Relaxed structures from a DFT study of a free-standing (011) film of 5 cation layers cut from polar orthorhombic (Pca21) ZrO2; polar axis c, bare

They can include metastable forms, forms that only their symmetry keeps from distorting, and reference structures, such as a clean host or a free molecule. Many lattices were held, and may come from another functional. Learned potentials proposed many of the starting structures, and made any amorphous part.

A film (20 O and 10 Zr atoms), relaxed in r2SCAN+rVV10:
30
Lattice="5.2732 0 0 0 7.1749 0 0 0 22" pbc="T T F"
O 4.14 1.662 7.005
O 1.418 1.712 7.092
O 1 5.336 7.248
Zr 0.234 0.084 7.358
Zr 0.08 3.397 7.54
O 3.708 4.542 7.508
Zr 2.849 1.654 8.728
O 4.068 6.984 8.766
O 1.408 0.073 9.02
Zr 2.548 5.346 8.955
O 1.666 3.401 9.122
O 4.517 2.75 9.262
O 3.828 5.098 10.563
Zr 5.074 7.123 10.74
O 1.204 5.391 10.751
O 3.307 1.048 10.876
Zr 0.173 3.59 10.901
O 0.761 1.596 11.342
O 4.048 3.3 12.356
Zr 2.811 5.191 12.585
O 4.552 6.457 12.617
O 1.356 3.647 12.688
Zr 2.522 1.75 12.824
O 1.869 6.939 13.092
Zr 5.109 3.487 14.231
O 3.958 1.478 14.263
O 3.338 4.523 14.341
Zr 0.196 7.125 14.282
O 1.162 1.805 14.494
O 0.478 5.277 14.995

A film (20 O and 10 Zr atoms), relaxed in r2SCAN+rVV10:
30
Lattice="5.2732 0 0 0 7.1749 0 0 0 22.6" pbc="T T F"
O 5.203 1.204 6.995
Zr 4.549 2.978 7.796
O 3.686 5.025 7.765
Zr 5.095 6.599 7.877
O 2.785 2.236 7.953
O 0.928 4.883 8.064
Zr 2.43 5.335 9.429
O 1.222 7.15 9.366
O 3.862 7.071 9.401
O 4.615 2.637 9.722
Zr 2.542 1.602 9.916
O 1.973 3.487 10.189
O 3.962 5.124 11.037
Zr 5.11 7.063 11.224
Zr 0.229 3.645 11.363
O 1.306 5.532 11.382
O 0.973 1.552 11.597
O 3.452 1.002 11.685
O 4.129 3.274 12.85
Zr 2.88 5.191 13.052
O 1.382 3.64 13.182
O 4.661 6.384 13.187
Zr 2.607 1.804 13.524
O 1.98 6.946 13.729
Zr 5.164 3.512 14.751
O 3.329 4.408 14.821
Zr 0.273 7.092 14.838
O 4.052 1.491 14.865
O 1.21 1.833 15.07
O 0.465 5.273 15.605

A film (20 O and 10 Zr atoms), relaxed in r2SCAN+rVV10:
30
Lattice="5.2732 0 0 0 7.1749 0 0 0 22" pbc="T T F"
O 4.538 5.145 7
O 1.432 1.429 7.42
O 4.231 1.627 7.652
Zr 0.074 3.501 7.756
O 1.521 5.195 7.849
Zr 0.168 6.896 7.779
Zr 2.719 1.568 9.013
O 3.965 3.601 9.311
O 3.969 6.771 9.275
O 1.334 3.179 9.477
O 1.331 7.132 9.55
Zr 2.372 5.16 9.695
O 0.78 5.144 11.038
O 3.498 1.58 11.088
Zr 5.082 3.274 11.128
Zr 5.042 7.005 11.125
O 3.506 5.241 11.405
O 0.716 1.568 11.594
O 4.23 3.379 13.038
O 1.671 3.447 13.112
O 1.676 6.908 13.124
O 4.237 6.996 13.071
Zr 2.807 1.59 13.274
Zr 2.87 5.18 13.449
Zr 0.258 3.375 14.59
Zr 0.273 6.986 14.6
O 4.187 1.613 14.848
O 1.419 1.592 14.883
O 4.23 5.169 14.927
O 1.406 5.181 15
